Relaxed structures from a DFT study of interstitial F next to interstitial H in HfO2 (P21/c)

They can include metastable forms, forms that only their symmetry keeps from distorting, and reference structures, such as a clean host or a free molecule. Many lattices were held, and may come from another functional. Learned potentials proposed many of the starting structures, and made any amorphous part.

A supercell with the defect (1 F, 1 H, 32 Hf and 64 O atoms), relaxed in r2SCAN:
98
Lattice="1.7293 0 -10.4475 9.3624 0 5.2101 -5.1136 -10.3633 0.0068" pbc="T T T"
Hf 0.404 -2.385 -9.362
O -1.522 -8.244 -9.286
Hf -2.465 -10.209 -8.931
H -1.826 -7.455 -8.811
O -0.731 -5.965 -8.648
O 4.341 -0.951 -8.577
O 1.045 -9.018 -7.951
O 1.066 -3.834 -7.933
O 1.563 -6.5 -7.719
O 1.56 -1.332 -7.746
O -1.752 -9.543 -7.045
O 3.383 -4.305 -7.02
Hf -0.044 -5.372 -6.738
Hf 5.105 -5.403 -6.742
Hf 5.084 -0.238 -6.733
Hf 2.192 -7.997 -6.296
Hf 2.19 -2.808 -6.299
Hf 7.299 -2.807 -6.321
O -1.202 -6.9 -6.071
O 3.91 -6.904 -6.039
O 3.893 -1.713 -5.99
O 0.632 -9.116 -5.337
O 5.742 -9.091 -5.347
O 0.615 -3.923 -5.325
O 5.718 -3.908 -5.334
O 1.097 -6.447 -5.107
O 6.227 -6.404 -5.13
O 1.103 -1.26 -5.14
O 6.214 -1.264 -5.099
O -2.121 -8.707 -4.585
O 2.937 -8.644 -4.415
O 2.92 -3.464 -4.4
O 8.035 -3.44 -4.432
Hf 4.663 -7.565 -4.159
Hf -0.472 -7.579 -4.15
Hf -0.456 -2.367 -4.134
Hf 4.631 -2.356 -4.111
Hf -3.359 -10.102 -3.751
Hf 1.751 -10.154 -3.69
Hf 1.753 -4.982 -3.69
Hf 6.853 -4.909 -3.712
O -1.645 -6.081 -3.411
O 3.487 -6.055 -3.425
O 3.429 -0.873 -3.401
O 8.586 -0.884 -3.423
O 0.226 -9.025 -2.733
O 5.301 -9.041 -2.744
O 0.184 -3.843 -2.717
O 5.29 -3.833 -2.718
O 0.669 -6.521 -2.492
O 5.821 -6.515 -2.539
O 0.705 -1.316 -2.497
O 5.741 -1.298 -2.478
O -2.41 -9.135 -2.17
O 2.515 -9.5 -1.801
O 2.482 -4.365 -1.789
O 7.6 -4.282 -1.807
Hf 9.34 -0.226 -1.552
Hf -0.893 -5.405 -1.516
Hf 4.226 -5.411 -1.533
Hf 4.109 -0.162 -1.531
Hf -3.743 -8.021 -1.097
Hf 1.334 -8.001 -1.104
Hf 6.436 -8.017 -1.131
Hf 1.331 -2.815 -1.101
Hf 6.411 -2.775 -1.082
O 3.12 -1.839 -0.877
O 3.06 -6.923 -0.814
O 8.146 -1.716 -0.81
O -2.053 -6.902 -0.726
F -2.966 -10.019 -0.177
O -0.268 -9.064 -0.102
O 4.858 -9.104 -0.127
O -0.247 -3.942 -0.104
O 4.88 -3.946 -0.11
O 5.367 -6.455 0.1
O 0.294 -6.419 0.122
O 0.2 -1.305 0.107
O 5.344 -1.231 0.128
O 2.059 -8.636 0.812
O 7.177 -3.452 0.813
O 2.071 -3.446 0.8
Hf 3.788 -7.559 1.084
Hf -1.196 -7.487 1.127
Hf 3.809 -2.391 1.078
Hf 0.894 -10.15 1.532
Hf 6.014 -4.976 1.514
Hf 0.92 -4.933 1.535
O 2.638 -6.037 1.8
O 7.737 -0.86 1.797
O 4.448 -9.054 2.5
O 4.444 -3.86 2.494
O 4.943 -6.557 2.731
O 4.938 -1.333 2.73
O 1.634 -9.5 3.425
O 6.744 -4.334 3.417
Hf 8.477 -0.223 3.694
O 7.282 -1.727 4.395

A supercell with the defect (1 F, 1 H, 32 Hf and 64 O atoms), relaxed in HSE06:
98
Lattice="1.7293 0 -10.4475 9.3624 0 5.2101 -5.1136 -10.3633 0.0068" pbc="T T T"
Hf 0.399 -2.382 -9.363
O -1.521 -8.241 -9.301
Hf -2.463 -10.209 -8.93
H -1.825 -7.451 -8.835
O -0.742 -5.978 -8.633
O 4.329 -0.968 -8.561
O 1.056 -9.019 -7.96
O 1.077 -3.835 -7.941
O 1.55 -6.5 -7.714
O 1.55 -1.328 -7.74
O -1.741 -9.528 -7.06
O 3.392 -4.29 -7.036
Hf -0.049 -5.372 -6.739
Hf 5.1 -5.404 -6.741
Hf 5.079 -0.239 -6.732
Hf 2.197 -7.998 -6.296
Hf 2.194 -2.808 -6.299
Hf 7.304 -2.807 -6.321
O -1.212 -6.884 -6.051
O 3.898 -6.887 -6.021
O 3.882 -1.696 -5.973
O 5.75 -9.087 -5.357
O 0.642 -9.114 -5.345
O 0.626 -3.922 -5.334
O 5.73 -3.904 -5.342
O 1.087 -6.448 -5.099
O 6.213 -6.401 -5.12
O 1.092 -1.262 -5.133
O 6.201 -1.264 -5.091
O -2.115 -8.715 -4.59
O 2.948 -8.661 -4.434
O 2.93 -3.478 -4.417
O 8.046 -3.456 -4.45
Hf 4.661 -7.565 -4.159
Hf -0.475 -7.577 -4.149
Hf -0.46 -2.367 -4.135
Hf 4.626 -2.355 -4.111
Hf -3.354 -10.102 -3.751
Hf 1.755 -10.152 -3.69
Hf 1.758 -4.982 -3.691
Hf 6.856 -4.906 -3.711
O -1.652 -6.091 -3.398
O 3.478 -6.072 -3.408
O 3.421 -0.885 -3.385
O 8.574 -0.901 -3.404
O 0.234 -9.025 -2.74
O 5.311 -9.042 -2.75
O 0.196 -3.846 -2.726
O 5.3 -3.834 -2.726
O 0.66 -6.518 -2.484
O 5.812 -6.514 -2.53
O 0.692 -1.319 -2.49
O 5.732 -1.297 -2.471
O -2.413 -9.145 -2.166
O 2.525 -9.483 -1.819
O 2.492 -4.352 -1.807
O 7.611 -4.265 -1.823
Hf 9.335 -0.226 -1.552
Hf -0.897 -5.405 -1.518
Hf 4.223 -5.413 -1.532
Hf 4.109 -0.168 -1.53
Hf -3.739 -8.021 -1.102
Hf 1.338 -8.002 -1.104
Hf 6.441 -8.018 -1.13
Hf 1.336 -2.818 -1.103
Hf 6.415 -2.776 -1.081
O 3.117 -1.837 -0.866
O 3.049 -6.907 -0.797
O 8.134 -1.698 -0.791
O -2.057 -6.894 -0.72
F -2.96 -10.025 -0.165
O -0.258 -9.062 -0.109
O 4.871 -9.103 -0.134
O -0.237 -3.94 -0.113
O 4.892 -3.946 -0.117
O 5.355 -6.456 0.109
O 0.284 -6.419 0.13
O 0.191 -1.304 0.113
O 5.335 -1.234 0.138
O 2.071 -8.654 0.792
O 2.08 -3.464 0.784
O 7.188 -3.467 0.795
Hf 3.783 -7.558 1.084
Hf -1.197 -7.486 1.126
Hf 3.803 -2.392 1.078
Hf 0.899 -10.15 1.533
Hf 6.019 -4.973 1.512
Hf 0.924 -4.932 1.536
O 2.627 -6.053 1.819
O 7.726 -0.878 1.816
O 4.458 -9.056 2.49
O 4.455 -3.862 2.487
O 4.933 -6.556 2.742
O 4.927 -1.331 2.739
O 1.645 -9.483 3.407
O 6.756 -4.317 3.4
Hf 8.475 -0.223 3.694
O 7.27 -1.707 4.415

A supercell with the defect (1 F, 1 H, 32 Hf and 64 O atoms), relaxed in PBEsol:
98
Lattice="1.7293 0 -10.4475 9.3624 0 5.2101 -5.1136 -10.3633 0.0068" pbc="T T T"
Hf 0.405 -2.381 -9.361
O -1.521 -8.243 -9.296
Hf -2.469 -10.201 -8.931
H -1.798 -7.42 -8.822
O -0.744 -5.98 -8.641
O 4.341 -0.945 -8.58
O 1.047 -9.017 -7.947
O 1.064 -3.836 -7.932
O 1.561 -6.499 -7.721
O 1.56 -1.333 -7.748
O -1.747 -9.539 -7.048
O 3.385 -4.305 -7.022
Hf -0.042 -5.379 -6.736
Hf 5.107 -5.409 -6.743
Hf 5.087 -0.242 -6.733
Hf 2.191 -8.002 -6.296
Hf 2.188 -2.813 -6.3
Hf 7.297 -2.813 -6.322
O -1.208 -6.898 -6.063
O 3.907 -6.903 -6.037
O 3.891 -1.712 -5.991
O 0.632 -9.117 -5.335
O 5.735 -9.091 -5.344
O 0.616 -3.925 -5.323
O 5.718 -3.909 -5.332
O 1.095 -6.446 -5.108
O 6.227 -6.404 -5.131
O 1.103 -1.26 -5.141
O 6.214 -1.264 -5.101
O -2.118 -8.708 -4.585
O 2.938 -8.643 -4.416
O 2.923 -3.465 -4.403
O 8.039 -3.446 -4.435
Hf 4.667 -7.56 -4.157
Hf -0.471 -7.574 -4.148
Hf -0.453 -2.362 -4.133
Hf 4.633 -2.352 -4.112
Hf -3.361 -10.097 -3.748
Hf 1.751 -10.149 -3.691
Hf 1.751 -4.977 -3.69
Hf 6.848 -4.906 -3.711
O -1.647 -6.08 -3.408
O 3.484 -6.055 -3.423
O 3.425 -0.877 -3.399
O 8.583 -0.885 -3.42
O 0.227 -9.025 -2.73
O 5.3 -9.041 -2.741
O 0.185 -3.843 -2.715
O 5.29 -3.831 -2.716
O 0.669 -6.523 -2.494
O 5.819 -6.515 -2.54
O 0.703 -1.319 -2.5
O 5.741 -1.299 -2.481
O -2.402 -9.136 -2.168
O 2.517 -9.5 -1.802
O 2.483 -4.364 -1.79
O 7.604 -4.282 -1.81
Hf 9.343 -0.232 -1.55
Hf -0.891 -5.411 -1.516
Hf 4.228 -5.416 -1.532
Hf 4.116 -0.169 -1.534
Hf -3.743 -8.029 -1.092
Hf 1.333 -8.006 -1.104
Hf 6.433 -8.021 -1.132
Hf 1.328 -2.819 -1.101
Hf 6.41 -2.781 -1.083
O 3.118 -1.838 -0.874
O 3.058 -6.923 -0.812
O 8.144 -1.716 -0.808
O -2.053 -6.902 -0.725
F -2.988 -10.023 -0.188
O -0.267 -9.066 -0.099
O 4.859 -9.104 -0.125
O -0.246 -3.943 -0.102
O 4.88 -3.947 -0.109
O 5.365 -6.454 0.099
O 0.295 -6.418 0.12
O 0.198 -1.306 0.105
O 5.345 -1.229 0.124
O 2.062 -8.636 0.811
O 7.179 -3.452 0.811
O 2.072 -3.444 0.8
Hf 3.791 -7.555 1.086
Hf -1.189 -7.489 1.125
Hf 3.812 -2.385 1.078
Hf 0.893 -10.146 1.532
Hf 6.011 -4.971 1.514
Hf 0.918 -4.927 1.535
O 2.635 -6.037 1.802
O 7.734 -0.861 1.799
O 4.451 -9.054 2.503
O 4.445 -3.86 2.496
O 4.942 -6.558 2.731
O 4.937 -1.334 2.728
O 1.636 -9.501 3.425
O 6.747 -4.333 3.415
Hf 8.479 -0.228 3.697
O 7.278 -1.726 4.398

A supercell with the defect (1 F, 1 H, 32 Hf and 64 O atoms), relaxed in RPBE:
98
Lattice="1.7293 0 -10.4475 9.3624 0 5.2101 -5.1136 -10.3633 0.0068" pbc="T T T"
Hf 0.406 -2.388 -9.362
O -1.527 -8.237 -9.253
Hf -2.471 -10.212 -8.923
H -1.84 -7.439 -8.787
O -0.712 -5.937 -8.676
O 4.351 -0.94 -8.586
O 1.027 -9.019 -7.942
O 1.051 -3.833 -7.923
O 1.572 -1.341 -7.751
O 1.581 -6.504 -7.727
O -1.773 -9.575 -7.015
O 3.362 -4.336 -6.99
Hf -0.041 -5.374 -6.738
Hf 5.107 -5.403 -6.745
Hf 5.088 -0.24 -6.732
Hf 2.188 -7.998 -6.297
Hf 2.186 -2.81 -6.295
Hf 7.295 -2.808 -6.322
O -1.181 -6.931 -6.105
O 3.931 -6.938 -6.073
O 3.911 -1.744 -6.013
O 0.621 -9.12 -5.328
O 5.732 -9.097 -5.336
O 0.599 -3.929 -5.312
O 5.701 -3.914 -5.325
O 1.111 -6.443 -5.116
O 6.244 -6.403 -5.142
O 1.115 -1.257 -5.146
O 6.23 -1.262 -5.109
O -2.131 -8.689 -4.576
O 2.916 -8.61 -4.382
O 2.898 -3.435 -4.366
O 8.011 -3.406 -4.399
Hf -0.468 -7.581 -4.153
Hf 4.664 -7.563 -4.161
Hf -0.453 -2.366 -4.133
Hf 4.634 -2.358 -4.11
Hf -3.366 -10.098 -3.75
Hf 1.751 -10.155 -3.691
Hf 1.747 -4.982 -3.688
Hf 6.85 -4.911 -3.712
O 3.506 -6.021 -3.458
O 8.61 -0.85 -3.457
O -1.629 -6.056 -3.439
O 3.445 -0.849 -3.429
O 0.218 -9.024 -2.726
O 5.284 -9.039 -2.737
O 0.167 -3.836 -2.705
O 5.277 -3.831 -2.708
O 5.834 -6.517 -2.552
O 0.679 -6.526 -2.502
O 0.723 -1.313 -2.503
O 5.757 -1.302 -2.489
O -2.403 -9.12 -2.175
O 2.493 -9.536 -1.766
O 2.459 -4.397 -1.755
O 7.579 -4.317 -1.775
Hf 9.343 -0.229 -1.551
Hf -0.891 -5.406 -1.515
Hf 4.229 -5.41 -1.534
Hf 4.115 -0.158 -1.539
Hf -3.75 -8.019 -1.094
Hf 1.333 -8.002 -1.103
Hf 6.431 -8.017 -1.135
Hf 1.33 -2.812 -1.099
Hf 6.407 -2.776 -1.082
O 3.138 -1.861 -0.91
O 3.083 -6.956 -0.848
O 8.167 -1.753 -0.844
O -2.047 -6.914 -0.736
F -2.954 -10.018 -0.178
O -0.275 -9.067 -0.096
O 4.84 -9.106 -0.118
O 4.865 -3.951 -0.102
O -0.262 -3.946 -0.094
O 5.384 -6.453 0.088
O 0.308 -6.416 0.111
O 0.209 -1.305 0.101
O 5.356 -1.223 0.114
O 2.039 -8.599 0.847
O 2.052 -3.414 0.827
O 7.155 -3.419 0.846
Hf 3.792 -7.557 1.083
Hf -1.194 -7.49 1.126
Hf 3.815 -2.388 1.076
Hf 0.891 -10.148 1.531
Hf 6.009 -4.976 1.514
Hf 0.917 -4.932 1.534
O 2.66 -6.002 1.765
O 7.759 -0.825 1.763
O 4.434 -9.047 2.512
O 4.429 -3.854 2.503
O 4.957 -6.558 2.719
O 4.955 -1.336 2.718
O 6.722 -4.364 3.447
O 1.612 -9.533 3.459
Hf 8.479 -0.224 3.696
O 7.303 -1.763 4.359
